Relaxed structures from a DFT study of interstitial H at the I2 stacking fault on (0001) in InN (P63mc)

They can include metastable forms and reference structures, such as a clean host or a free molecule. Learned potentials proposed many of the starting structures, and made any amorphous part.

A guest at one site (HIn96N96, charge +1), relaxed in r2SCAN:
193
Lattice="10.6427 -6.1446 0 0 12.2892 0 -1.7738 -1.0241 22.9259" pbc="T T T"
H -0.001 0.003 1.416
N 8.868 -3.07 2.149
N 3.549 0.004 2.149
N 7.096 0.003 2.148
N 1.776 3.075 2.149
N 8.871 3.074 2.149
N 3.548 6.147 2.148
N 7.095 6.149 2.149
N 1.774 9.218 2.149
N 5.319 -3.068 2.15
N 5.326 3.077 2.15
N 0.001 6.143 2.15
N 0 0.003 2.432
In 8.803 -5.079 2.914
In 3.547 -2.045 2.857
In 7.09 -2.04 2.851
In 5.33 1.029 2.851
In 8.868 1.019 2.851
In 1.841 1.065 2.913
In 0.001 4.098 2.857
In 3.555 4.105 2.851
In 7.097 4.1 2.857
In 1.776 7.163 2.851
In 5.314 7.174 2.851
In 0 10.167 2.913
N 3.547 -2.045 5.02
N 7.096 -2.046 5.015
N 5.322 1.026 5.015
N 8.869 1.027 5.015
N 0 4.097 5.02
N 3.548 4.099 5.015
N 7.097 4.1 5.02
N 1.774 7.172 5.015
N 5.323 7.17 5.015
N 8.86 -5.113 5.058
N 1.784 1.032 5.058
N 0 10.233 5.058
In 5.323 -3.071 5.716
In 8.868 -3.059 5.735
In 0 0.002 5.73
In 3.559 -0.002 5.735
In 7.096 0.002 5.716
In 1.776 3.086 5.735
In 5.321 3.074 5.717
In 8.86 3.068 5.736
In 0 6.149 5.716
In 3.548 6.148 5.716
In 7.085 6.142 5.736
In 1.783 9.213 5.735
N 5.321 -3.07 7.88
N 8.869 -3.068 7.894
N 0 0.002 7.892
N 3.552 0.002 7.894
N 7.096 0.001 7.88
N 1.776 3.079 7.894
N 5.323 3.075 7.881
N 8.866 3.073 7.896
N 0 6.146 7.88
N 3.547 6.148 7.88
N 7.093 6.145 7.896
N 1.776 9.218 7.894
In 8.868 -5.119 8.588
In 3.549 -2.046 8.587
In 7.092 -2.046 8.583
In 1.775 1.027 8.583
In 5.327 1.029 8.583
In 8.869 1.023 8.583
In 0.001 4.1 8.587
In 3.552 4.102 8.583
In 7.093 4.097 8.593
In 1.772 7.168 8.583
In 5.319 7.172 8.584
In -0.001 10.242 8.588
N 8.869 -5.12 10.76
N 3.545 -2.044 10.757
N 7.093 -2.05 10.753
N 1.775 1.027 10.754
N 5.327 1.029 10.753
N 8.869 1.024 10.754
N 0.001 4.095 10.757
N 3.553 4.102 10.753
N 7.096 4.099 10.763
N 1.77 7.171 10.753
N 5.32 7.172 10.754
N -0.001 10.243 10.76
In 5.321 -1.021 11.449
In 8.868 -1.025 11.447
In 3.55 2.052 11.445
In 1.775 5.122 11.449
In 3.545 8.195 11.447
In 7.094 -4.097 11.457
In 1.771 -1.019 11.458
In 0.001 2.047 11.458
In 7.1 2.05 11.459
In 5.324 5.126 11.459
In 8.869 5.123 11.464
In -0.003 8.195 11.457
N 7.093 -4.1 13.634
N 1.769 -1.018 13.634
N 5.321 -1.022 13.62
N 8.869 -1.023 13.618
N 0.001 2.044 13.635
N 3.548 2.051 13.617
N 7.101 2.052 13.636
N 1.774 5.122 13.62
N 5.326 5.127 13.636
N 8.869 5.122 13.641
N -0.006 8.196 13.634
N 3.547 8.195 13.618
In 5.317 -3.069 14.312
In 8.869 -3.068 14.31
In -0.004 0 14.339
In 3.551 0.005 14.312
In 7.096 -0.003 14.313
In 1.778 3.075 14.312
In 5.319 3.073 14.31
In 8.869 3.079 14.339
In -0.001 6.142 14.312
In 3.544 6.15 14.313
In 7.099 6.145 14.339
In 1.776 9.217 14.31
N 5.314 -3.066 16.479
N 8.869 -3.061 16.478
N -0.006 -0.001 16.524
N 3.555 0.006 16.479
N 7.095 -0.006 16.48
N 1.781 3.078 16.479
N 5.313 3.07 16.478
N 8.869 3.081 16.524
N 0 6.139 16.479
N 7.101 6.143 16.524
N 3.541 6.151 16.48
N 1.782 9.214 16.478
In 7.094 -4.074 17.153
In 1.793 -1.031 17.153
In 5.321 -1.022 17.173
In 8.869 -1.018 17.177
In 3.544 2.048 17.177
In 7.079 2.039 17.153
In 0.002 2.071 17.153
In 1.774 5.122 17.173
In 5.303 5.114 17.153
In 8.869 5.123 17.226
In 0.017 8.183 17.153
In 3.552 8.193 17.177
N 7.09 -4.055 19.323
N 1.811 -1.036 19.322
N 5.322 -1.022 19.343
N 8.87 -1.018 19.348
N 3.545 2.049 19.348
N 7.065 2.026 19.322
N 0.007 2.09 19.322
N 1.774 5.123 19.343
N 5.285 5.108 19.323
N 0.032 8.17 19.323
N 3.551 8.193 19.348
N 8.87 5.123 19.477
In 0.089 0.054 19.942
In 8.87 2.973 19.942
In 7.008 6.198 19.943
In 5.311 -3.058 20.044
In 8.87 -3.063 20.039
In 3.564 0.006 20.044
In 7.091 -0.013 20.044
In 1.785 3.087 20.044
In 5.316 3.071 20.039
In 0.006 6.131 20.044
In 3.532 6.151 20.044
In 1.78 9.216 20.039
N 0.048 0.03 22.148
N 8.87 3.02 22.148
N 7.049 6.174 22.148
N 5.322 -3.07 22.213
N 8.87 -3.073 22.208
N 3.548 0.003 22.213
N 7.096 0.002 22.212
N 1.775 3.074 22.213
N 5.325 3.077 22.208
In 8.87 5.123 22.195
N 0 6.147 22.213
N 3.549 6.147 22.213
N 1.771 9.221 22.208
In 3.548 -4.094 22.909
In 7.097 -4.085 22.91
In 1.782 -1.027 22.911
In 5.322 -1.022 22.909
In 7.088 2.047 22.91
In 0 2.06 22.91
In 3.548 2.051 22.909
In -1.773 5.123 22.909
In 1.775 5.123 22.909
In 5.315 5.118 22.91
In 0.009 8.192 22.91

A guest at one site (HIn96N96, charge +1), relaxed in r2SCAN:
193
Lattice="10.6427 -6.1446 0 0 12.2892 0 -1.7738 -1.0241 22.9259" pbc="T T T"
N 5.324 -3.083 2.153
N 8.868 -3.078 2.152
N 0 -0.008 2.162
N 3.547 -0.008 2.161
N 7.097 -0.01 2.152
N 1.773 3.063 2.159
N 5.321 3.067 2.152
N 8.866 3.062 2.151
N 0 6.135 2.154
N 3.547 6.135 2.154
N 7.092 6.135 2.151
N 1.773 9.205 2.152
In 8.862 -5.126 2.833
In 3.548 -2.063 2.834
In 7.094 -2.056 2.841
In 1.773 1.016 2.849
In 5.326 1.018 2.834
In 8.869 1.014 2.841
In -0.001 4.088 2.842
In 3.548 4.088 2.842
In 7.095 4.088 2.841
In 1.773 7.157 2.843
In 5.32 7.158 2.842
In -0.002 10.226 2.834
N 8.857 -5.129 5.004
N 3.55 -2.073 5.005
N 7.095 -2.061 5.013
N 1.773 1.007 5.033
N 5.332 1.015 5.005
N 8.871 1.008 5.013
N -0.001 4.083 5.015
N 3.548 4.083 5.015
N 7.094 4.084 5.012
N 1.773 7.153 5.014
N 5.319 7.152 5.013
N -0.003 10.216 5.005
In 5.326 -3.09 5.697
In 8.867 -3.085 5.699
In -0.023 -0.025 5.662
In 3.569 -0.025 5.662
In 7.099 -0.014 5.7
In 1.773 3.069 5.696
In 5.322 3.06 5.699
In 8.864 3.054 5.697
In 0 6.131 5.702
In 3.547 6.131 5.702
In 7.09 6.13 5.7
In 1.773 9.2 5.694
N -0.035 -0.037 7.844
N 3.582 -0.037 7.844
N 5.328 -3.093 7.87
N 8.868 -3.088 7.872
N 7.097 -0.015 7.873
N 1.773 3.035 7.887
N 5.322 3.057 7.872
N 8.862 3.051 7.87
N 0.003 6.122 7.875
N 3.544 6.122 7.875
N 7.093 6.129 7.873
N 1.773 9.201 7.87
In 1.773 0.936 8.373
In 3.556 -2.078 8.549
In -0.01 10.211 8.548
In 8.858 -5.13 8.563
In 7.096 -2.061 8.565
In 5.331 1.015 8.563
In 8.871 1.005 8.562
In -0.007 4.077 8.567
In 3.553 4.077 8.567
In 7.093 4.083 8.565
In 5.318 7.15 8.562
In 1.773 7.151 8.564
H 1.774 2.149 10.25
N 8.834 -5.13 10.741
N 3.543 -2.013 10.729
N 7.101 -2.047 10.742
N 5.354 1.015 10.741
N 8.885 1.034 10.738
N 1.773 1.213 10.689
N 7.088 4.098 10.742
N 1.773 7.172 10.741
N 5.304 7.179 10.738
N 0.003 10.277 10.729
N -0.001 4.086 10.75
N 3.547 4.085 10.75
In 1.773 -1.058 11.446
In 0.007 8.203 11.446
In 3.538 8.203 11.447
In 7.066 -4.089 11.454
In 5.338 -1.026 11.456
In 8.869 -1.01 11.45
In -0.138 2.08 11.534
In 3.684 2.079 11.535
In 7.122 2.055 11.454
In 1.773 5.125 11.457
In 5.32 5.135 11.45
In 8.851 5.119 11.456
N 7.093 -4.085 13.623
N 1.772 -0.977 13.587
N 5.322 -1.015 13.623
N 8.869 -1.009 13.621
N 7.095 2.06 13.624
N 1.772 5.132 13.624
N 5.319 5.135 13.621
N 8.866 5.129 13.623
N 0.003 8.214 13.615
N 3.542 8.213 13.615
N -0.014 2.062 13.666
N 3.559 2.062 13.666
In 5.319 -3.063 14.334
In -0.013 0.006 14.344
In 3.557 0.006 14.344
In 7.095 0.013 14.333
In 1.772 3.091 14.339
In 8.869 3.081 14.333
In 0 6.162 14.328
In 3.545 6.162 14.328
In 7.093 6.158 14.333
In 1.772 9.24 14.321
In 8.847 -3.047 14.356
In 5.341 3.098 14.356
N 5.319 -3.065 16.494
N 8.864 -3.061 16.509
N -0.001 0.005 16.499
N 3.545 0.005 16.499
N 7.093 0.009 16.495
N 1.772 3.08 16.497
N 5.324 3.083 16.51
N 8.868 3.08 16.494
N -0.001 6.156 16.49
N 3.545 6.156 16.49
N 7.095 6.153 16.495
N 1.772 9.235 16.48
In 7.09 -4.09 17.201
In 1.772 -1.015 17.204
In 5.322 -1.018 17.197
In 8.869 -1.01 17.198
In -0.002 2.056 17.196
In 3.546 2.056 17.196
In 7.098 2.054 17.2
In 1.772 5.13 17.192
In 5.319 5.135 17.199
In 8.865 5.127 17.198
In 0.002 8.204 17.19
In 3.543 8.204 17.189
N 7.093 -4.094 19.363
N 1.772 -1.021 19.364
N 5.32 -1.021 19.36
N 8.869 -1.02 19.36
N -0.001 2.05 19.359
N 3.546 2.05 19.359
N 7.096 2.051 19.362
N 1.772 5.123 19.355
N 5.32 5.126 19.361
N 8.868 5.123 19.361
N 0.001 8.197 19.355
N 3.544 8.197 19.353
In 5.318 -3.07 20.053
In 8.868 -3.069 20.054
In -0.002 0.003 20.058
In 3.547 0.003 20.057
In 7.094 0.002 20.055
In 1.772 3.075 20.053
In 5.32 3.075 20.052
In 8.87 3.075 20.055
In 0 6.148 20.052
In 3.545 6.149 20.052
In 7.094 6.147 20.058
In 1.773 9.219 20.057
N 5.32 -3.076 22.218
N 8.869 -3.075 22.22
N -0.001 -0.003 22.224
N 3.546 -0.003 22.223
N 7.095 -0.004 22.22
N 1.771 3.069 22.22
N 5.32 3.069 22.217
N 8.868 3.07 22.222
N -0.001 6.141 22.218
N 3.545 6.142 22.218
N 7.095 6.141 22.224
N 1.773 9.215 22.223
In 7.095 -4.098 22.909
In 1.772 -1.027 22.915
In 5.321 -1.028 22.909
In 8.869 -1.027 22.911
In -0.001 2.045 22.914
In 3.546 2.047 22.909
In 7.093 2.044 22.909
In 1.773 5.117 22.91
In 5.319 5.117 22.908
In -0.001 8.188 22.91
In 3.548 8.188 22.91
In -1.774 11.262 22.916

A guest at one site (HIn96N96, charge +1), relaxed in r2SCAN:
193
Lattice="10.6427 -6.1446 0 0 12.2892 0 -1.7738 -1.0241 22.9259" pbc="T T T"
H 9.639 5.565 1.743
N 5.327 -3.079 2.146
N 8.86 -3.029 2.141
N -0.161 -0.092 2.086
N 3.514 -0.014 2.134
N 7.078 0.014 2.141
N 1.744 3.051 2.134
N 5.323 3.074 2.147
N 3.551 6.123 2.141
N -0.004 6.153 2.146
N 1.806 9.188 2.141
N 8.886 3.086 2.155
N 7.115 6.153 2.155
In 7.076 -2.022 2.848
In 1.807 1.044 2.846
In 5.308 1.028 2.84
In 8.856 1.022 2.843
In 3.544 4.083 2.84
In 1.786 7.14 2.848
In 5.313 7.159 2.843
In 8.774 -5 2.934
In 3.56 -2.064 2.851
In -0.007 4.116 2.851
In 7.096 4.097 2.856
In 0.057 10.099 2.934
N 3.541 -2.055 5.013
N 7.086 -2.049 5.012
N 1.736 1.003 4.98
N 5.3 1.018 5.004
N 8.857 1.02 5.009
N -0.01 4.095 5.013
N 3.531 4.082 5.004
N 7.088 4.093 5.018
N 1.768 7.162 5.012
N 5.312 7.161 5.009
N 8.853 -5.109 5.059
N 0.001 10.223 5.059
In 5.318 -3.08 5.716
In 8.859 -3.049 5.744
In -0.022 -0.012 5.732
In 3.533 -0.01 5.71
In 7.079 0 5.713
In 1.757 3.065 5.71
In 5.309 3.066 5.711
In 8.849 3.058 5.733
In -0.009 6.146 5.716
In 3.539 6.132 5.713
In 7.072 6.135 5.733
In 1.788 9.198 5.744
N 5.315 -3.075 7.878
N 8.862 -3.07 7.897
N -0.009 -0.004 7.885
N 3.535 0 7.869
N 7.086 -0.001 7.875
N 1.766 3.063 7.869
N 5.315 3.07 7.873
N 8.861 3.068 7.889
N -0.006 6.142 7.878
N 3.541 6.139 7.875
N 7.087 6.141 7.889
N 1.772 9.212 7.897
In 8.86 -5.121 8.588
In 3.545 -2.047 8.586
In 7.084 -2.046 8.587
In 1.765 1.021 8.587
In 5.312 1.023 8.577
In 8.861 1.018 8.584
In -0.001 4.096 8.586
In 3.541 4.091 8.577
In 7.085 4.092 8.588
In 1.769 7.16 8.587
In 5.311 7.167 8.584
In -0.006 10.235 8.588
N 5.318 1.024 10.746
N 3.544 4.096 10.746
N 8.866 -5.121 10.755
N 3.545 -2.045 10.753
N 7.091 -2.048 10.754
N 1.771 1.024 10.753
N 8.866 1.022 10.752
N 0 4.096 10.753
N 7.091 4.096 10.755
N 1.771 7.168 10.754
N 5.317 7.169 10.752
N -0.004 10.241 10.755
In 7.091 -4.096 11.458
In 1.77 -1.024 11.459
In 5.319 -1.022 11.458
In 8.867 -1.025 11.456
In -0.003 2.048 11.459
In 3.546 2.049 11.454
In 7.092 2.047 11.456
In 1.773 5.12 11.458
In 5.317 5.121 11.456
In 8.865 5.12 11.46
In -0.004 8.192 11.458
In 3.544 8.195 11.456
N 7.095 -4.095 13.629
N 1.774 -1.021 13.63
N 5.323 -1.02 13.628
N 8.87 -1.022 13.627
N 0.001 2.05 13.63
N 3.549 2.051 13.625
N 7.096 2.05 13.627
N 1.776 5.123 13.628
N 5.322 5.123 13.627
N 8.869 5.123 13.631
N 0 8.195 13.629
N 3.548 8.196 13.627
In 5.321 -3.069 14.324
In 8.869 -3.069 14.324
In 0 0.002 14.329
In 3.55 0.004 14.324
In 7.097 0.002 14.325
In 1.777 3.075 14.324
In 5.322 3.075 14.323
In 8.869 3.075 14.328
In 0.002 6.146 14.324
In 3.549 6.148 14.325
In 7.096 6.147 14.328
In 1.775 9.219 14.324
N 5.324 -3.067 16.492
N 8.872 -3.066 16.491
N 0.005 0.005 16.499
N 3.555 0.006 16.492
N 7.1 0.004 16.492
N 1.781 3.078 16.492
N 5.325 3.076 16.491
N 8.873 3.077 16.498
N 0.005 6.147 16.492
N 3.552 6.149 16.492
N 7.1 6.148 16.498
N 1.78 9.219 16.491
In 7.099 -4.089 17.177
In 1.784 -1.022 17.174
In 5.327 -1.019 17.181
In 8.873 -1.018 17.181
In 0.005 2.059 17.174
In 3.553 2.053 17.182
In 7.097 2.051 17.179
In 1.779 5.126 17.181
In 5.323 5.123 17.179
In 8.873 5.125 17.185
In 0.007 8.195 17.177
In 3.553 8.196 17.181
N 7.101 -4.085 19.348
N 1.792 -1.023 19.346
N 0.009 2.066 19.346
N 0.012 8.194 19.348
N 5.331 -1.018 19.352
N 8.876 -1.016 19.352
N 3.558 2.055 19.354
N 7.098 2.052 19.351
N 1.783 5.128 19.352
N 5.325 5.124 19.351
N 8.879 5.128 19.367
N 3.557 8.197 19.352
In 5.326 -3.064 20.038
In 8.874 -3.063 20.034
In 0.027 0.017 20.001
In 3.56 0.008 20.037
In 7.103 0.005 20.04
In 1.786 3.082 20.037
In 5.33 3.079 20.044
In 8.878 3.064 20.02
In 0.008 6.147 20.038
In 3.555 6.151 20.04
In 7.092 6.158 20.02
In 1.783 9.219 20.034
N 5.328 -3.065 22.211
N 8.874 -3.064 22.209
N 0.051 0.03 22.186
N 3.561 0.009 22.211
N 7.105 0.01 22.214
N 1.788 3.081 22.211
N 5.336 3.082 22.22
N 8.884 3.077 22.202
N 0.009 6.148 22.211
N 3.561 6.149 22.214
N 7.106 6.156 22.201
N 1.783 9.218 22.208
In -1.719 -0.992 22.734
In 3.558 -4.093 22.9
In 7.101 -4.085 22.895
In 1.799 -1.027 22.884
In 5.332 -1.017 22.896
In 0.01 2.072 22.884
In 3.56 2.056 22.9
In 7.109 2.054 22.902
In -1.766 5.129 22.9
In 1.785 5.127 22.896
In 5.333 5.131 22.902
In 0.012 8.193 22.895

A guest at one site (HIn96N96, charge +1), relaxed in r2SCAN:
193
Lattice="10.6427 -6.1446 0 0 12.2892 0 -1.7738 -1.0241 22.9259" pbc="T T T"
In 5.321 3.072 0.018
N 3.549 0.001 2.148
N 7.093 0.001 2.148
N 1.776 3.073 2.148
N 8.867 3.073 2.149
N 3.548 6.141 2.148
N 7.095 6.142 2.149
N 5.321 -3.073 2.152
N 8.869 -3.073 2.154
N 0.001 0 2.152
N 5.321 3.072 2.16
N 0 6.144 2.152
N 1.774 9.216 2.154
In 1.774 1.024 2.85
In 8.868 1.024 2.85
In 5.321 7.167 2.85
In 8.869 -5.122 2.851
In 3.548 -2.048 2.851
In 7.095 -2.048 2.851
In 5.321 1.018 2.858
In 0.001 4.096 2.851
In 3.543 4.098 2.858
In 7.099 4.098 2.858
In 1.774 7.167 2.851
In 0 10.241 2.851
N 8.869 -5.121 5.015
N 3.548 -2.047 5.015
N 7.095 -2.048 5.015
N 1.775 1.024 5.014
N 5.321 1.024 5.019
N 8.868 1.024 5.014
N 0.001 4.095 5.015
N 3.548 4.095 5.019
N 7.094 4.095 5.019
N 1.775 7.167 5.015
N 5.321 7.167 5.014
N 0 10.241 5.015
In 5.321 -3.073 5.71
In 8.869 -3.072 5.709
In 0.001 0 5.711
In 3.547 0 5.715
In 7.095 0 5.713
In 1.773 3.071 5.715
In 5.321 3.072 5.717
In 8.87 3.071 5.712
In 0 6.144 5.71
In 3.548 6.144 5.713
In 7.095 6.145 5.712
In 1.774 9.216 5.709
N 5.321 -3.074 7.876
N 8.868 -3.071 7.876
N 0.003 0.001 7.878
N 3.548 0 7.881
N 7.093 0.001 7.88
N 1.774 3.071 7.881
N 5.321 3.072 7.882
N 8.87 3.073 7.878
N -0.002 6.144 7.876
N 3.548 6.141 7.88
N 7.097 6.144 7.878
N 1.775 9.215 7.876
In 8.871 -5.119 8.571
In 3.548 -2.05 8.572
In 7.093 -2.049 8.571
In 1.775 1.024 8.579
In 5.32 1.024 8.579
In 8.868 1.025 8.571
In -0.001 4.096 8.572
In 3.547 4.094 8.579
In 7.096 4.096 8.573
In 1.773 7.166 8.571
In 5.322 7.166 8.571
In 0.002 10.241 8.571
N 8.872 -5.118 10.746
N 3.548 -2.05 10.747
N 7.091 -2.048 10.746
N 8.866 1.026 10.747
N -0.001 4.096 10.747
N 7.096 4.096 10.748
N 1.773 7.164 10.746
N 5.322 7.164 10.747
N 0.004 10.242 10.746
N 1.776 1.025 10.756
N 5.319 1.025 10.756
N 3.547 4.093 10.756
In 7.095 -4.097 11.439
In 1.776 -1.025 11.448
In 5.319 -1.025 11.448
In 8.867 -1.024 11.438
In 0.001 2.05 11.448
In 7.094 2.05 11.448
In 1.772 5.118 11.448
In 5.323 5.118 11.448
In 8.871 5.121 11.438
In 0 8.192 11.439
In 3.547 8.19 11.438
In 3.547 2.047 11.461
N 7.095 -4.097 13.615
N 1.777 -1.025 13.63
N 5.317 -1.025 13.63
N 8.866 -1.024 13.614
N 0.002 2.051 13.629
N 7.093 2.051 13.63
N 1.772 5.116 13.629
N 5.323 5.116 13.63
N 8.871 5.121 13.614
N 0 8.192 13.615
N 3.547 8.189 13.614
N 3.547 2.047 13.651
In 5.32 -3.079 14.307
In 8.864 -3.07 14.307
In -0.002 -0.002 14.309
In 3.547 -0.006 14.326
In 7.096 -0.002 14.31
In 1.769 3.074 14.326
In 5.326 3.074 14.326
In 8.873 3.075 14.307
In -0.006 6.146 14.307
In 3.547 6.146 14.31
In 7.1 6.146 14.307
In 1.774 9.211 14.307
N 5.319 -3.078 16.477
N 8.865 -3.069 16.477
N -0.004 -0.003 16.48
N 3.547 0.001 16.527
N 7.099 -0.003 16.48
N 1.775 3.071 16.526
N 5.32 3.071 16.527
N 8.872 3.075 16.477
N -0.006 6.145 16.477
N 3.547 6.148 16.48
N 7.1 6.145 16.477
N 1.775 9.211 16.477
In 3.547 2.047 17.117
In 7.095 -4.097 17.166
In 1.755 -1.039 17.166
In 5.34 -1.039 17.166
In 8.871 -1.027 17.176
In -0.022 2.038 17.166
In 7.116 2.038 17.166
In 1.771 5.143 17.166
In 5.323 5.143 17.166
In 8.866 5.118 17.176
In 0 8.192 17.166
In 3.547 8.195 17.176
N 7.095 -4.097 19.333
N 1.744 -1.052 19.333
N 5.35 -1.052 19.333
N 8.868 -1.025 19.345
N -0.038 2.036 19.333
N 7.133 2.036 19.333
N 8.869 5.12 19.345
N 1.764 5.159 19.333
N 5.33 5.158 19.333
N 0 8.192 19.333
N 3.547 8.192 19.345
N 3.547 2.048 19.479
In 5.328 -3.1 20.049
In 8.842 -3.066 20.048
In 3.547 -0.166 20.027
In 8.896 3.079 20.049
In 1.63 3.154 20.027
In 5.464 3.154 20.027
In -0.02 6.164 20.049
In 7.114 6.164 20.049
In 1.766 9.189 20.048
In -0.006 -0.004 20.053
In 7.1 -0.004 20.053
In 3.547 6.15 20.053
H 3.547 2.047 20.507
N 5.321 -3.073 22.211
N 8.869 -3.073 22.211
N 0 0 22.213
N 3.547 0.005 22.184
N 7.094 0 22.213
N 1.778 3.069 22.184
N 5.316 3.069 22.185
N 8.868 3.071 22.211
N 0 6.144 22.211
N 3.547 6.143 22.213
N 7.095 6.144 22.211
N 1.774 9.216 22.211
In 7.095 -4.097 22.919
In 1.773 -1.025 22.913
In 5.322 -1.025 22.913
In 0 2.047 22.913
In 7.095 2.047 22.913
In -1.774 5.12 22.916
In 1.774 5.12 22.913
In 5.321 5.12 22.913
In 8.869 5.12 22.915
In 0 8.192 22.919
In 3.547 8.192 22.916

A guest at one site (HIn96N96, charge +1), relaxed in r2SCAN:
193
Lattice="10.6427 -6.1446 0 0 12.2892 0 -1.7738 -1.0241 22.9259" pbc="T T T"
N 5.326 -3.067 2.139
N 7.101 0.004 2.14
N 5.328 3.077 2.14
N 0.006 6.147 2.139
N 3.553 6.149 2.14
N 8.873 -3.073 2.157
N 0.005 0.004 2.178
N 3.55 0.007 2.157
N 1.78 3.072 2.157
N 8.879 3.078 2.156
N 7.104 6.152 2.156
N 1.775 9.222 2.157
In 8.87 -5.114 2.848
In 3.556 -2.046 2.829
In 7.096 -2.042 2.826
In 1.783 1.03 2.848
In 5.331 1.031 2.826
In 8.875 1.023 2.826
In 0.005 4.104 2.829
In 3.558 4.103 2.826
In 7.098 4.099 2.829
In 1.779 7.167 2.826
In 5.323 7.176 2.826
In 0.005 10.24 2.848
N 3.558 -2.047 5
N 7.096 -2.043 4.996
N 5.33 1.032 4.997
N 8.876 1.023 4.996
N 0.005 4.106 5
N 3.558 4.102 4.997
N 7.096 4.098 5
N 1.778 7.168 4.996
N 5.323 7.176 4.996
N 8.878 -5.118 5.054
N 1.776 1.026 5.054
N 0.005 10.249 5.054
In 0.006 0.004 5.645
In 5.331 -3.07 5.695
In 8.872 -3.043 5.687
In 3.576 -0.007 5.687
In 7.101 0.004 5.687
In 1.782 3.102 5.687
In 5.323 3.074 5.695
In 8.854 3.062 5.687
In 3.553 6.149 5.687
In 7.078 6.138 5.687
In 0.006 6.153 5.695
In 1.8 9.206 5.687
N 5.329 -3.069 7.864
N 8.866 -3.028 7.853
N 3.592 -0.008 7.853
N 7.101 0.004 7.854
N 8.844 3.049 7.853
N 1.788 3.116 7.853
N 5.325 3.075 7.864
N 3.553 6.149 7.854
N 7.062 6.136 7.853
N 0.006 6.151 7.864
N 1.81 9.194 7.853
N 0.006 0.004 8.078
In 8.73 -5.033 8.551
In 3.561 -2.049 8.574
In 7.082 -2.025 8.573
In 5.353 1.035 8.573
In 8.867 1.002 8.573
In 1.924 1.112 8.552
In 0.006 4.11 8.574
In 3.572 4.12 8.573
In 7.093 4.096 8.574
In 1.787 7.147 8.573
In 5.301 7.179 8.573
In 0.006 10.078 8.551
H 0.005 0.004 9.111
N 8.874 -5.116 10.713
N 3.557 -2.046 10.739
N 7.101 -2.044 10.741
N 1.78 1.029 10.713
N 5.326 1.028 10.741
N 8.874 1.029 10.74
N 0.006 4.105 10.739
N 3.552 4.1 10.741
N 7.097 4.098 10.738
N 1.78 7.173 10.741
N 5.327 7.172 10.74
N 0.006 10.244 10.713
In 1.785 -1.024 11.44
In 0.005 2.059 11.44
In 8.868 5.121 11.439
In 7.098 -4.091 11.457
In 5.328 -1.02 11.455
In 8.874 -1.019 11.454
In 3.556 2.054 11.457
In 7.1 2.051 11.454
In 1.78 5.125 11.455
In 5.326 5.125 11.454
In 0.005 8.193 11.457
In 3.553 8.196 11.454
N 7.102 -4.094 13.621
N 1.778 -1.019 13.606
N 5.327 -1.021 13.622
N 8.875 -1.02 13.621
N 0.005 2.051 13.606
N 3.551 2.051 13.621
N 7.1 2.052 13.621
N 1.779 5.125 13.622
N 5.326 5.124 13.621
N 8.875 5.125 13.606
N 0.005 8.199 13.621
N 3.553 8.197 13.621
In 5.327 -3.069 14.327
In 8.877 -3.069 14.324
In 0.005 0.004 14.318
In 3.551 0.002 14.324
In 7.1 0.004 14.327
In 1.776 3.076 14.324
In 5.326 3.076 14.327
In 8.873 3.079 14.323
In 0.005 6.149 14.327
In 3.553 6.148 14.327
In 7.102 6.146 14.323
In 1.78 9.223 14.324
N 5.327 -3.069 16.491
N 8.875 -3.069 16.488
N 0.005 0.004 16.483
N 3.551 0.003 16.488
N 7.1 0.004 16.492
N 1.777 3.075 16.488
N 5.326 3.076 16.491
N 8.874 3.078 16.487
N 0.005 6.15 16.491
N 3.553 6.148 16.492
N 7.102 6.147 16.487
N 1.779 9.222 16.488
In 7.102 -4.094 17.185
In 1.777 -1.019 17.186
In 5.326 -1.02 17.185
In 8.874 -1.021 17.186
In 0.005 2.05 17.186
In 3.552 2.052 17.185
In 7.101 2.053 17.186
In 1.779 5.124 17.185
In 5.328 5.125 17.186
In 8.875 5.125 17.186
In 0.005 8.199 17.185
In 3.552 8.197 17.186
N 7.101 -4.095 19.353
N 1.776 -1.02 19.353
N 5.326 -1.02 19.353
N 8.874 -1.022 19.354
N 0.004 2.05 19.353
N 3.553 2.052 19.353
N 7.102 2.054 19.353
N 1.779 5.124 19.353
N 5.329 5.125 19.353
N 8.875 5.125 19.353
N 0.004 8.199 19.353
N 3.552 8.197 19.354
In 5.328 -3.069 20.042
In 8.874 -3.07 20.045
In 0.004 0.003 20.05
In 3.551 0.003 20.042
In 7.1 0.005 20.042
In 1.778 3.075 20.042
In 5.328 3.077 20.045
In 8.874 3.078 20.048
In 3.554 6.148 20.042
In 7.102 6.148 20.048
In 0.005 6.15 20.042
In 1.778 9.222 20.045
N 5.329 -3.07 22.213
N 8.874 -3.071 22.217
N 0.002 0.002 22.222
N 3.55 0.002 22.213
N 7.1 0.007 22.213
N 1.776 3.075 22.213
N 5.329 3.077 22.217
N 8.874 3.08 22.221
N 3.555 6.147 22.213
N 7.104 6.146 22.221
N 0.005 6.152 22.213
N 1.777 9.222 22.217
In 3.553 -4.092 22.895
In 7.1 -4.094 22.906
In -1.769 -1.02 22.918
In 1.777 -1.019 22.906
In 5.327 -1.02 22.895
In 0.005 2.05 22.906
In 3.553 2.052 22.895
In 7.102 2.053 22.905
In -1.768 5.125 22.895
In 1.779 5.125 22.895
In 5.328 5.125 22.905
In 0.004 8.198 22.906
